Relaxed structures from a DFT study of an adlayer of EtCp on Al/Ni-terminated NiAl(110)

They can include metastable forms and reference structures, such as a clean host or a free molecule. Learned potentials proposed many of the starting structures, and made any amorphous part.

A slab (Al32C7H9Ni32), relaxed in rev-vdW-DF2 with the first 32 atoms held:
80
Lattice="9.9787 0 0 -3.3262 9.408 0 0 0 25" pbc="T T F"
Ni 0 0 6
Al 2.495 0 6
Ni 4.989 0 6
Al 7.484 0 6
Al -0.832 2.352 6
Ni 1.663 2.352 6
Al 4.158 2.352 6
Ni 6.652 2.352 6
Ni -1.663 4.704 6
Al 0.832 4.704 6
Ni 3.326 4.704 6
Al 5.821 4.704 6
Al -2.495 7.056 6
Ni 0 7.056 6
Al 2.495 7.056 6
Ni 4.989 7.056 6
Al 0.832 1.176 8.037
Ni 3.326 1.176 8.037
Al 5.821 1.176 8.037
Ni 8.316 1.176 8.037
Ni 0 3.528 8.037
Al 2.495 3.528 8.037
Ni 4.989 3.528 8.037
Al 7.484 3.528 8.037
Al -0.832 5.88 8.037
Ni 1.663 5.88 8.037
Al 4.158 5.88 8.037
Ni 6.653 5.88 8.037
Ni -1.663 8.232 8.037
Al 0.832 8.232 8.037
Ni 3.326 8.232 8.037
Al 5.821 8.232 8.037
Al 2.488 0.006 10.028
Ni 4.991 0.015 10.014
Al 7.478 0.006 10.043
Ni 9.966 -0.001 10.017
Al 4.153 2.362 10.04
Ni 6.646 2.354 10.019
Al 5.811 4.712 10.034
Ni 4.984 7.069 10.02
Al 7.469 7.064 10.043
Al -0.835 2.363 10.081
Ni 1.647 2.381 10.073
Ni -1.656 4.696 10.058
Al 0.823 4.703 10.118
Ni 3.29 4.708 10.087
Ni 0.007 7.045 10.056
Al 2.478 7.049 10.094
Ni 3.312 1.185 11.944
Ni 8.276 1.154 11.98
Ni 4.984 3.547 11.954
Ni 6.634 5.886 11.975
Ni -1.679 8.257 11.96
Ni 3.337 8.283 11.976
Al 0.802 1.156 12.087
Ni -0.064 3.514 12.124
Al 7.428 3.521 12.125
Al -0.901 5.939 12.081
Ni 1.616 5.908 12.146
Al 4.172 5.915 12.094
Al 0.822 8.299 12.1
Al 5.798 1.199 12.161
Al 2.538 3.496 12.204
Al 5.815 8.237 12.174
C 0.468 5.333 14.062
C 0.159 3.913 14.249
C 1.889 5.508 14.236
H -0.247 6.113 14.355
H 1.016 1.148 14.537
H 2.353 6.444 14.543
H -0.81 3.584 14.626
C 2.428 4.206 14.582
C 1.382 3.269 14.66
H 3.526 1.408 14.784
H 3.458 4.028 14.889
C 1.454 1.889 15.239
C 2.846 1.426 15.651
H 2.806 0.407 16.062
H 0.77 1.869 16.108
H 3.28 2.086 16.416

A slab (Al32C7H9Ni32), relaxed in rev-vdW-DF2 with the first 32 atoms held:
80
Lattice="9.9787 0 0 -3.3262 9.408 0 0 0 25" pbc="T T F"
Ni 0 0 6
Al 2.495 0 6
Ni 4.989 0 6
Al 7.484 0 6
Al -0.832 2.352 6
Ni 1.663 2.352 6
Al 4.158 2.352 6
Ni 6.652 2.352 6
Ni -1.663 4.704 6
Al 0.832 4.704 6
Ni 3.326 4.704 6
Al 5.821 4.704 6
Al -2.495 7.056 6
Ni 0 7.056 6
Al 2.495 7.056 6
Ni 4.989 7.056 6
Al 0.832 1.176 8.037
Ni 3.326 1.176 8.037
Al 5.821 1.176 8.037
Ni 8.316 1.176 8.037
Ni 0 3.528 8.037
Al 2.495 3.528 8.037
Ni 4.989 3.528 8.037
Al 7.484 3.528 8.037
Al -0.832 5.88 8.037
Ni 1.663 5.88 8.037
Al 4.158 5.88 8.037
Ni 6.653 5.88 8.037
Ni -1.663 8.232 8.037
Al 0.832 8.232 8.037
Ni 3.326 8.232 8.037
Al 5.821 8.232 8.037
Ni 5.007 0.009 10.007
Al -0.819 2.347 10.026
Al 4.164 2.348 10.038
Ni 6.65 2.333 10.007
Ni 1.68 2.362 10.011
Al 0.836 4.701 10.04
Ni 3.322 4.685 10.011
Al 2.503 7.046 10.026
Al 4.17 9.4 10.041
Al 5.828 4.701 10.084
Ni 8.302 4.708 10.063
Ni 5.028 7.048 10.092
Ni -0.009 7.068 10.062
Ni -3.305 9.374 10.092
Al -0.826 9.403 10.084
Al -2.488 7.051 10.156
Ni 8.34 1.185 11.938
Ni 3.325 8.206 11.938
Ni 3.379 1.218 11.978
Ni 0.013 3.523 11.958
Ni 4.968 3.464 11.978
Ni 1.672 5.87 11.959
Al 0.864 1.222 12.087
Al 7.487 3.445 12.097
Al 4.126 5.835 12.087
Al -0.792 5.852 12.094
Al 0.911 8.257 12.097
Al 5.852 1.154 12.169
Al 2.496 3.527 12.182
Ni 6.649 5.744 12.159
Ni -1.537 8.282 12.159
Al 5.779 8.261 12.178
C 7.68 6.01 14.062
C -1.442 7.223 14.062
C 6.317 6.45 14.16
C -2.314 8.36 14.159
C 6.271 7.913 14.25
H 8.026 5.066 14.487
H -0.436 7.214 14.486
H 5.524 5.822 14.569
H -1.988 9.318 14.568
H 8.6 0.283 14.937
H 4.262 8.254 14.939
C 5.282 8.611 15.166
C 5.605 8.386 16.65
H 5.583 7.316 16.903
H 6.605 8.77 16.901
H 4.873 8.902 17.29

A slab (Al32C7H9Ni32), relaxed in rev-vdW-DF2 with the first 32 atoms held:
80
Lattice="9.9787 0 0 -3.3262 9.408 0 0 0 25" pbc="T T F"
Ni 0 0 6
Al 2.495 0 6
Ni 4.989 0 6
Al 7.484 0 6
Al -0.832 2.352 6
Ni 1.663 2.352 6
Al 4.158 2.352 6
Ni 6.652 2.352 6
Ni -1.663 4.704 6
Al 0.832 4.704 6
Ni 3.326 4.704 6
Al 5.821 4.704 6
Al -2.495 7.056 6
Ni 0 7.056 6
Al 2.495 7.056 6
Ni 4.989 7.056 6
Al 0.832 1.176 8.037
Ni 3.326 1.176 8.037
Al 5.821 1.176 8.037
Ni 8.316 1.176 8.037
Ni 0 3.528 8.037
Al 2.495 3.528 8.037
Ni 4.989 3.528 8.037
Al 7.484 3.528 8.037
Al -0.832 5.88 8.037
Ni 1.663 5.88 8.037
Al 4.158 5.88 8.037
Ni 6.653 5.88 8.037
Ni -1.663 8.232 8.037
Al 0.832 8.232 8.037
Ni 3.326 8.232 8.037
Al 5.821 8.232 8.037
Ni 5.006 0.011 10.007
Ni 6.648 2.334 10.011
Al 4.163 2.35 10.038
Al 5.83 4.695 10.027
Al -2.483 7.047 10.043
Ni 5.005 7.064 10.007
Al -0.821 9.402 10.027
Al 4.163 9.403 10.038
Ni 6.647 9.387 10.004
Al -0.826 2.349 10.081
Ni 1.648 2.361 10.061
Ni -1.623 4.698 10.095
Ni 3.317 4.718 10.063
Ni 0.017 7.02 10.099
Al 2.498 7.05 10.085
Al 0.839 4.703 10.156
Ni 6.65 5.857 11.941
Ni -1.641 8.238 11.945
Ni 8.293 1.113 11.975
Ni 3.34 1.171 11.954
Ni 4.999 3.519 11.959
Ni 3.377 8.274 11.979
Al 0.834 1.095 12.084
Al 2.536 3.499 12.092
Al 7.453 3.484 12.087
Al 4.234 5.905 12.099
Al 0.869 8.28 12.081
Al 5.822 1.177 12.182
Ni -0.002 3.396 12.151
Al -0.878 5.909 12.199
Ni 1.783 5.93 12.167
Al 5.847 8.21 12.164
C 1.035 3.642 14.042
C -0.334 4.073 14.134
C 1.882 4.862 14.061
C 1.004 5.991 14.183
C -0.389 5.537 14.269
H 1.382 2.7 14.47
H 2.889 4.853 14.482
H -1.495 8.162 14.467
H -1.115 3.44 14.559
H 1.335 6.948 14.587
H 7.574 5.839 14.95
C -1.385 6.132 15.258
C -1.319 7.645 15.428
H -0.341 7.976 15.81
H -2.088 7.985 16.136
H -1.208 5.65 16.24

A slab (Al32C7H9Ni32), relaxed in rev-vdW-DF2 with the first 32 atoms held:
80
Lattice="9.9787 0 0 -3.3262 9.408 0 0 0 25" pbc="T T F"
Ni 0 0 6
Al 2.495 0 6
Ni 4.989 0 6
Al 7.484 0 6
Al -0.832 2.352 6
Ni 1.663 2.352 6
Al 4.158 2.352 6
Ni 6.652 2.352 6
Ni -1.663 4.704 6
Al 0.832 4.704 6
Ni 3.326 4.704 6
Al 5.821 4.704 6
Al -2.495 7.056 6
Ni 0 7.056 6
Al 2.495 7.056 6
Ni 4.989 7.056 6
Al 0.832 1.176 8.037
Ni 3.326 1.176 8.037
Al 5.821 1.176 8.037
Ni 8.316 1.176 8.037
Ni 0 3.528 8.037
Al 2.495 3.528 8.037
Ni 4.989 3.528 8.037
Al 7.484 3.528 8.037
Al -0.832 5.88 8.037
Ni 1.663 5.88 8.037
Al 4.158 5.88 8.037
Ni 6.653 5.88 8.037
Ni -1.663 8.232 8.037
Al 0.832 8.232 8.037
Ni 3.326 8.232 8.037
Al 5.821 8.232 8.037
Ni 5.006 0.009 10.009
Al 4.162 2.348 10.038
Ni 6.65 2.333 10.008
Al 5.83 4.695 10.025
Al -2.483 7.05 10.042
Ni 5.009 7.067 10.006
Al -0.818 9.4 10.027
Al 4.165 9.404 10.035
Ni 6.652 9.39 10.006
Al -0.822 2.351 10.087
Ni 1.649 2.353 10.063
Ni -1.623 4.701 10.089
Ni 3.317 4.715 10.062
Ni 0.019 7.014 10.1
Al 2.501 7.052 10.08
Al 0.837 4.693 10.163
Ni 6.655 5.855 11.94
Ni -1.636 8.238 11.943
Ni 8.293 1.109 11.974
Ni 3.34 1.17 11.958
Ni 4.998 3.515 11.955
Ni 3.384 8.275 11.974
Al 0.836 1.091 12.1
Al 2.531 3.499 12.093
Al 7.453 3.484 12.073
Ni 1.804 5.927 12.149
Al 4.244 5.904 12.092
Al 0.866 8.275 12.085
Al 5.821 1.174 12.177
Ni -0.009 3.376 12.185
Al -0.88 5.907 12.19
Al 5.856 8.21 12.171
C 1.905 4.861 14.048
C 1.038 3.651 14.073
C -0.327 4.077 14.231
C -0.342 5.545 14.234
C 1.044 6.004 14.153
H 1.395 2.714 14.507
H 2.912 4.847 14.469
H 1.375 6.962 14.557
H 8.691 2.219 14.743
H 7.607 3.615 14.741
H -1.089 6.098 14.81
C 8.629 3.285 15.012
C -1.155 3.466 16.526
H -0.159 3.117 16.837
H -1.252 4.521 16.819
H 8.07 2.886 17.079

A slab (Al32C7H9Ni32), relaxed in rev-vdW-DF2 with the first 32 atoms held:
80
Lattice="9.9787 0 0 -3.3262 9.408 0 0 0 25" pbc="T T F"
Ni 0 0 6
Al 2.495 0 6
Ni 4.989 0 6
Al 7.484 0 6
Al -0.832 2.352 6
Ni 1.663 2.352 6
Al 4.158 2.352 6
Ni 6.652 2.352 6
Ni -1.663 4.704 6
Al 0.832 4.704 6
Ni 3.326 4.704 6
Al 5.821 4.704 6
Al -2.495 7.056 6
Ni 0 7.056 6
Al 2.495 7.056 6
Ni 4.989 7.056 6
Al 0.832 1.176 8.037
Ni 3.326 1.176 8.037
Al 5.821 1.176 8.037
Ni 8.316 1.176 8.037
Ni 0 3.528 8.037
Al 2.495 3.528 8.037
Ni 4.989 3.528 8.037
Al 7.484 3.528 8.037
Al -0.832 5.88 8.037
Ni 1.663 5.88 8.037
Al 4.158 5.88 8.037
Ni 6.653 5.88 8.037
Ni -1.663 8.232 8.037
Al 0.832 8.232 8.037
Ni 3.326 8.232 8.037
Al 5.821 8.232 8.037
Al 2.483 0.009 10.043
Al 4.148 2.362 10.027
Ni 3.329 4.722 10.011
Al 5.815 4.706 10.038
Ni 4.972 7.045 10.007
Ni 0.005 7.077 10.004
Al 2.489 7.061 10.038
Al 7.472 7.063 10.027
Ni 1.647 9.401 10.007
Al 7.48 0.006 10.085
Ni 9.961 0.037 10.099
Ni 6.661 2.339 10.063
Ni 1.622 2.358 10.095
Ni -1.648 4.696 10.061
Al 0.825 4.707 10.081
Al 9.139 2.354 10.156
Ni 3.327 1.2 11.941
Ni -1.686 8.228 11.945
Ni 4.978 3.538 11.959
Ni 1.684 5.944 11.975
Ni 6.637 5.886 11.954
Ni 3.274 8.19 11.979
Al 5.744 1.152 12.099
Al 2.524 3.572 12.088
Al 7.442 3.557 12.092
Al -0.835 5.963 12.084
Al 5.783 8.185 12.081
Al 0.876 1.149 12.201
Ni 8.194 1.125 12.166
Ni -0.002 3.662 12.152
Al 4.156 5.88 12.182
Al 0.805 8.255 12.164
C -1.046 3.412 14.042
C 8.092 2.188 14.062
C 0.325 2.987 14.136
C 8.976 1.064 14.184
C 0.388 1.523 14.271
H 7.084 2.192 14.482
H -1.398 4.353 14.469
H -1.819 8.311 14.474
H 8.649 0.104 14.586
H 1.103 3.625 14.561
H 2.404 1.229 14.952
C 1.385 0.933 15.26
C -2.003 8.829 15.433
H -2.982 8.495 15.809
H -1.237 8.492 16.148
H 1.207 1.417 16.242

A slab (Al32C14H18Ni32), relaxed in rev-vdW-DF2 with the first 32 atoms held:
96
Lattice="9.9787 0 0 -3.3262 9.408 0 0 0 25" pbc="T T F"
Ni 0 0 6
Al 2.495 0 6
Ni 4.989 0 6
Al 7.484 0 6
Al -0.832 2.352 6
Ni 1.663 2.352 6
Al 4.158 2.352 6
Ni 6.652 2.352 6
Ni -1.663 4.704 6
Al 0.832 4.704 6
Ni 3.326 4.704 6
Al 5.821 4.704 6
Al -2.495 7.056 6
Ni 0 7.056 6
Al 2.495 7.056 6
Ni 4.989 7.056 6
Al 0.832 1.176 8.037
Ni 3.326 1.176 8.037
Al 5.821 1.176 8.037
Ni 8.316 1.176 8.037
Ni 0 3.528 8.037
Al 2.495 3.528 8.037
Ni 4.989 3.528 8.037
Al 7.484 3.528 8.037
Al -0.832 5.88 8.037
Ni 1.663 5.88 8.037
Al 4.158 5.88 8.037
Ni 6.653 5.88 8.037
Ni -1.663 8.232 8.037
Al 0.832 8.232 8.037
Ni 3.326 8.232 8.037
Al 5.821 8.232 8.037
Al 2.465 0.023 10.025
Ni 4.983 0.001 10.038
Al 4.145 2.377 10.004
Ni 6.659 2.351 10.047
Al 5.801 4.713 10.018
Ni 3.299 4.75 10.044
Ni 0.015 7.071 10.024
Ni 4.949 7.061 10.03
Al 7.461 7.067 10.006
Ni 9.94 0.04 10.1
Ni 1.61 2.363 10.076
Al 9.13 2.354 10.143
Al 0.812 4.716 10.089
Ni 8.312 4.691 10.051
Al 2.489 7.08 10.11
Al 4.128 9.406 10.13
Ni 3.328 1.233 11.917
Ni 4.963 3.551 11.945
Ni 6.612 5.901 11.929
Ni -1.708 8.228 11.929
Al 2.499 3.547 12.049
Al 5.753 1.234 12.085
Ni -0.056 3.648 12.148
Al 7.411 3.582 12.089
Ni 1.607 5.921 12.091
Al 4.174 5.853 12.15
Al -0.909 5.958 12.053
Al 5.787 8.201 12.061
Al 0.729 8.319 12.058
Al 0.887 1.149 12.188
Ni 8.249 1.144 12.174
Ni 3.223 8.238 12.224
C 8.184 2.069 14.111
C 0.348 3.045 14.119
C -1.058 3.356 14.052
C 1.965 7.662 14.058
C 9.163 1.031 14.226
C 1.762 6.217 14.177
C 0.529 1.597 14.277
H 1.162 8.367 14.319
C 3.339 7.951 14.38
H 7.179 2.002 14.534
H 1.077 3.737 14.543
H -1.477 4.269 14.482
H 0.807 5.824 14.534
H -1.633 8.437 14.545
H 8.949 0.026 14.586
C 3.023 5.685 14.644
H 6.085 6.87 14.561
H 3.673 8.931 14.717
H 2.604 1.41 14.795
C 3.961 6.71 14.794
H 3.207 4.637 14.885
H 5.652 4.455 15.051
C 1.626 1.105 15.212
C 5.348 6.588 15.345
C -1.694 9.014 15.487
C 5.706 5.198 15.865
H -2.601 8.694 16.021
H 5.467 7.337 16.15
H -0.829 8.74 16.112
H 1.517 1.646 16.174
H 6.731 5.188 16.264
H 5.026 4.879 16.669

A slab (Al32C14H18Ni32), relaxed in rev-vdW-DF2 with the first 32 atoms held:
96
Lattice="9.9787 0 0 -3.3262 9.408 0 0 0 25" pbc="T T F"
Ni 0 0 6
Al 2.495 0 6
Ni 4.989 0 6
Al 7.484 0 6
Al -0.832 2.352 6
Ni 1.663 2.352 6
Al 4.158 2.352 6
Ni 6.652 2.352 6
Ni -1.663 4.704 6
Al 0.832 4.704 6
Ni 3.326 4.704 6
Al 5.821 4.704 6
Al -2.495 7.056 6
Ni 0 7.056 6
Al 2.495 7.056 6
Ni 4.989 7.056 6
Al 0.832 1.176 8.037
Ni 3.326 1.176 8.037
Al 5.821 1.176 8.037
Ni 8.316 1.176 8.037
Ni 0 3.528 8.037
Al 2.495 3.528 8.037
Ni 4.989 3.528 8.037
Al 7.484 3.528 8.037
Al -0.832 5.88 8.037
Ni 1.663 5.88 8.037
Al 4.158 5.88 8.037
Ni 6.653 5.88 8.037
Ni -1.663 8.232 8.037
Al 0.832 8.232 8.037
Ni 3.326 8.232 8.037
Al 5.821 8.232 8.037
Ni 5.004 0.003 10.039
Al -0.805 2.343 10.003
Ni 1.704 2.345 10.03
Ni 6.641 2.339 10.03
Al 0.85 4.692 10.017
Ni 3.351 4.653 10.043
Al 2.512 7.03 10.003
Al 4.194 9.387 10.025
Al 2.53 -0.001 10.126
Al 4.166 2.326 10.109
Ni -1.661 4.711 10.052
Al 5.837 4.686 10.092
Al -2.476 7.048 10.143
Ni 5.046 7.04 10.081
Ni -0.004 7.056 10.053
Ni -3.282 9.37 10.088
Ni 8.377 1.188 11.924
Ni 0.044 3.504 11.931
Ni 1.696 5.848 11.94
Ni 3.335 8.172 11.915
Al 5.946 1.088 12.065
Al 0.876 1.193 12.058
Ni 5.036 3.474 12.1
Al 7.564 3.453 12.066
Al -0.755 5.823 12.09
Al 4.15 5.855 12.051
Al 0.924 8.171 12.083
Ni 3.444 1.15 12.214
Al 2.478 3.546 12.156
Ni 6.683 5.755 12.15
Ni -1.552 8.231 12.168
Al 5.778 8.264 12.164
C 4.734 1.809 14.05
C 7.628 6.002 14.071
C 6.26 6.434 14.137
C -1.501 7.221 14.078
C -2.387 8.35 14.148
C 4.822 3.26 14.19
C 6.2 7.898 14.226
H 5.593 1.168 14.302
C 3.388 1.403 14.372
H 5.742 3.73 14.541
H 7.981 5.062 14.502
H 5.459 5.814 14.541
H -0.503 7.218 14.521
H 0.566 2.247 14.577
H -2.096 9.316 14.554
H 3.147 0.395 14.704
C 3.521 3.684 14.664
C 2.672 2.583 14.808
H 8.525 0.258 14.923
H 3.257 4.711 14.919
H 4.195 8.221 14.924
H 0.8 4.683 15.073
C 5.213 8.585 15.151
C 1.28 2.584 15.361
C 0.804 3.937 15.885
H 1.222 1.822 16.162
H -0.221 3.859 16.279
C 5.541 8.359 16.634
H 1.452 4.308 16.693
H 5.526 7.288 16.886
H 6.542 8.745 16.882
H 4.811 8.87 17.28

A slab (Al32C14H18Ni32), relaxed in rev-vdW-DF2 with the first 32 atoms held:
96
Lattice="9.9787 0 0 -3.3262 9.408 0 0 0 25" pbc="T T F"
Ni 0 0 6
Al 2.495 0 6
Ni 4.989 0 6
Al 7.484 0 6
Al -0.832 2.352 6
Ni 1.663 2.352 6
Al 4.158 2.352 6
Ni 6.652 2.352 6
Ni -1.663 4.704 6
Al 0.832 4.704 6
Ni 3.326 4.704 6
Al 5.821 4.704 6
Al -2.495 7.056 6
Ni 0 7.056 6
Al 2.495 7.056 6
Ni 4.989 7.056 6
Al 0.832 1.176 8.037
Ni 3.326 1.176 8.037
Al 5.821 1.176 8.037
Ni 8.316 1.176 8.037
Ni 0 3.528 8.037
Al 2.495 3.528 8.037
Ni 4.989 3.528 8.037
Al 7.484 3.528 8.037
Al -0.832 5.88 8.037
Ni 1.663 5.88 8.037
Al 4.158 5.88 8.037
Ni 6.653 5.88 8.037
Ni -1.663 8.232 8.037
Al 0.832 8.232 8.037
Ni 3.326 8.232 8.037
Al 5.821 8.232 8.037
Al 2.478 0.02 10.005
Ni 1.644 2.386 10.031
Al 4.142 2.362 10.015
Ni -1.661 4.718 10.036
Ni 3.27 4.708 10.039
Al 5.793 4.71 10.004
Ni -0.005 7.042 10.03
Al 7.455 7.082 10.026
Ni 4.997 0.001 10.053
Al 7.471 0.008 10.143
Ni 9.927 0.025 10.093
Ni 6.657 2.341 10.051
Al -0.84 2.383 10.124
Al 0.806 4.702 10.11
Al 2.476 7.066 10.092
Ni 4.961 7.105 10.086
Ni 3.291 1.207 11.932
Ni 4.95 3.545 11.934
Ni 6.598 5.866 11.918
Ni -1.668 8.288 11.927
Al 4.135 5.86 12.043
Al 0.834 1.219 12.06
Al 5.743 1.228 12.09
Al 7.399 3.587 12.07
Ni 1.603 5.904 12.099
Al -0.947 5.966 12.062
Al 0.74 8.281 12.068
Ni 8.279 1.269 12.161
Al 2.519 3.516 12.156
Ni -0.062 3.629 12.217
Ni 3.206 8.214 12.16
Al 5.874 8.195 12.19
C 8.668 0.543 14.121
C 7.305 1.001 14.059
C 0.117 5.054 14.053
C 3.117 9.198 14.075
C 1.451 5.633 14.187
C 3.982 8.056 14.165
C 5.383 8.487 14.249
H -0.778 5.641 14.307
C 0.197 3.651 14.374
H 9.476 1.139 14.544
H 6.972 1.94 14.508
H 6.447 5.859 14.489
H 1.578 6.658 14.539
H 2.11 9.221 14.499
H 1.968 1.29 14.573
H 3.653 7.097 14.564
H -0.667 3.079 14.709
C 2.296 4.556 14.66
C 1.552 3.381 14.807
H 3.352 4.659 14.912
H -2.59 8.178 14.946
H 4.17 2.353 15.081
C 6.364 7.898 15.256
C 2.033 2.074 15.36
C 6.285 6.388 15.446
H 5.304 6.074 15.838
C 3.464 2.097 15.889
H 1.335 1.752 16.156
H 7.049 6.047 16.162
H 6.188 8.394 16.232
H 3.744 1.108 16.282
H 3.585 2.832 16.7

A slab (Al32C14H18Ni32), relaxed in rev-vdW-DF2 with the first 32 atoms held:
96
Lattice="9.9787 0 0 -3.3262 9.408 0 0 0 25" pbc="T T F"
Ni 0 0 6
Al 2.495 0 6
Ni 4.989 0 6
Al 7.484 0 6
Al -0.832 2.352 6
Ni 1.663 2.352 6
Al 4.158 2.352 6
Ni 6.652 2.352 6
Ni -1.663 4.704 6
Al 0.832 4.704 6
Ni 3.326 4.704 6
Al 5.821 4.704 6
Al -2.495 7.056 6
Ni 0 7.056 6
Al 2.495 7.056 6
Ni 4.989 7.056 6
Al 0.832 1.176 8.037
Ni 3.326 1.176 8.037
Al 5.821 1.176 8.037
Ni 8.316 1.176 8.037
Ni 0 3.528 8.037
Al 2.495 3.528 8.037
Ni 4.989 3.528 8.037
Al 7.484 3.528 8.037
Al -0.832 5.88 8.037
Ni 1.663 5.88 8.037
Al 4.158 5.88 8.037
Ni 6.653 5.88 8.037
Ni -1.663 8.232 8.037
Al 0.832 8.232 8.037
Ni 3.326 8.232 8.037
Al 5.821 8.232 8.037
Al -0.805 2.336 10.023
Ni 6.659 2.352 10.041
Al 0.846 4.687 10.013
Ni 8.305 4.699 10.034
Al 2.521 7.04 10.022
Ni 0.006 7.056 10.04
Ni 1.654 9.402 10.034
Al 4.173 9.391 10.014
Ni 1.702 2.317 10.062
Al 4.187 2.352 10.116
Ni 3.368 4.691 10.058
Al 5.828 4.686 10.11
Ni 5.027 7.02 10.062
Al -2.466 7.056 10.116
Ni -3.284 9.395 10.06
Al -0.823 9.39 10.11
Ni 8.334 1.14 11.934
Ni 0.031 3.519 11.95
Ni 1.682 5.844 11.934
Ni 3.356 8.222 11.95
Ni 3.374 1.138 12.101
Al 5.878 1.117 12.082
Al 2.506 3.529 12.067
Al 7.567 3.452 12.065
Al -0.776 5.822 12.081
Ni 6.698 5.843 12.1
Al 0.913 8.156 12.065
Al 5.829 8.232 12.068
Al 0.806 1.215 12.156
Ni 5.041 3.519 12.21
Al 4.131 5.918 12.156
Ni -1.615 8.227 12.208
C 6.125 3.99 14.082
C -0.555 8.676 14.089
C 3.177 0.681 14.164
C 6.491 5.413 14.165
H 6.835 3.207 14.373
C 4.72 3.879 14.366
H 0.13 7.874 14.386
C -1.964 8.609 14.364
H 8.756 0.677 14.48
H 2.1 5.289 14.488
H 4.162 0.936 14.561
C 1.992 1.403 14.575
H 7.47 5.692 14.561
C 5.287 6.098 14.587
C 0.907 0.529 14.719
H 4.236 2.959 14.684
C 4.231 5.192 14.733
H -2.48 7.706 14.681
H 1.961 2.47 14.798
H 5.225 7.162 14.814
H -0.44 3.008 14.98
H 2.821 7.632 15.016
C 9.527 0.851 15.266
C 2.862 5.473 15.278
C -0.594 2.276 15.793
C 2.68 6.888 15.819
H 9.297 0.122 16.066
H 2.648 4.73 16.07
H 8.378 2.439 16.207
H 1.667 7.02 16.228
H 0.137 2.488 16.589
H 3.4 7.11 16.622

A slab (Al32C21H27Ni32), relaxed in rev-vdW-DF2 with the first 32 atoms held:
112
Lattice="9.9787 0 0 -3.3262 9.408 0 0 0 25" pbc="T T F"
Ni 0 0 6
Al 2.495 0 6
Ni 4.989 0 6
Al 7.484 0 6
Al -0.832 2.352 6
Ni 1.663 2.352 6
Al 4.158 2.352 6
Ni 6.652 2.352 6
Ni -1.663 4.704 6
Al 0.832 4.704 6
Ni 3.326 4.704 6
Al 5.821 4.704 6
Al -2.495 7.056 6
Ni 0 7.056 6
Al 2.495 7.056 6
Ni 4.989 7.056 6
Al 0.832 1.176 8.037
Ni 3.326 1.176 8.037
Al 5.821 1.176 8.037
Ni 8.316 1.176 8.037
Ni 0 3.528 8.037
Al 2.495 3.528 8.037
Ni 4.989 3.528 8.037
Al 7.484 3.528 8.037
Al -0.832 5.88 8.037
Ni 1.663 5.88 8.037
Al 4.158 5.88 8.037
Ni 6.653 5.88 8.037
Ni -1.663 8.232 8.037
Al 0.832 8.232 8.037
Ni 3.326 8.232 8.037
Al 5.821 8.232 8.037
Al 7.5 0.04 10.038
Al 5.79 4.718 10.009
Ni 8.281 4.662 10.027
Al -2.492 7.08 10.037
Ni 4.956 7.061 10.017
Ni 0.001 0 10.079
Al 2.497 0.005 10.126
Ni 4.974 0.012 10.05
Al 4.134 2.343 10.051
Al 9.13 2.337 10.053
Ni 1.666 2.373 10.086
Ni 6.658 2.373 10.06
Al 0.815 4.71 10.062
Ni 3.308 4.725 10.074
Al 2.484 7.045 10.059
Ni 0.014 7.101 10.099
Ni 4.97 3.566 11.919
Ni 6.6 5.878 11.905
Ni 3.344 8.29 11.892
Al 0.862 1.169 12.031
Ni -0.091 3.513 12.001
Al -0.888 5.875 11.978
Ni 1.638 5.873 12.033
Al 5.828 1.208 12.06
Ni 8.36 1.167 12.131
Ni 3.3 1.328 12.148
Al 5.767 8.199 12.077
Al 0.89 8.254 12.13
Al 2.486 3.606 12.158
Al 7.378 3.58 12.153
Ni -1.761 8.149 12.15
Al 4.177 5.895 12.251
H -0.311 3.568 13.931
H 1.377 6.14 13.86
C 2.218 0.944 14.015
C 8.69 3.037 13.995
C 3.633 0.656 14.1
C 2.294 5.551 14.112
C -1.823 9.053 14.071
C -0.857 8.014 14.216
C 0.478 8.609 14.193
C 8.592 1.618 14.309
H 3.753 7.23 14.396
H 9.475 1.014 14.502
H 4.344 1.364 14.529
H 1.807 1.831 14.492
C 7.498 3.652 14.508
H 7.281 4.713 14.516
C 3.519 6.178 14.546
H -2.808 8.944 14.53
H -0.6 5.885 14.586
H 1.361 3.642 14.817
C 2.233 4.289 14.79
H -2.234 6.523 14.797
H 1.279 8.171 14.792
H 3.113 8.97 14.84
C -1.172 6.751 14.968
C 7.393 1.428 15.064
C 6.724 2.65 15.14
C 4.149 5.338 15.493
C 6.957 0.124 15.64
H 5.754 2.826 15.6
C 3.363 4.174 15.62
H 5.884 6.532 15.793
H 4.525 8.928 15.882
H 3.568 3.336 16.288
C 5.331 5.737 16.323
H 6.03 4.896 16.453
C -0.895 6.888 16.471
H 5.122 0.768 16.644
H 0.176 7.047 16.668
C 6.053 0.226 16.869
H -1.451 7.739 16.896
H -1.205 5.973 16.999
H 2.442 8.634 17.229
H 4.243 7.113 17.63
H 6.561 0.755 17.69
C 4.92 6.25 17.712
H 4.393 5.466 18.276
H 5.802 6.558 18.294
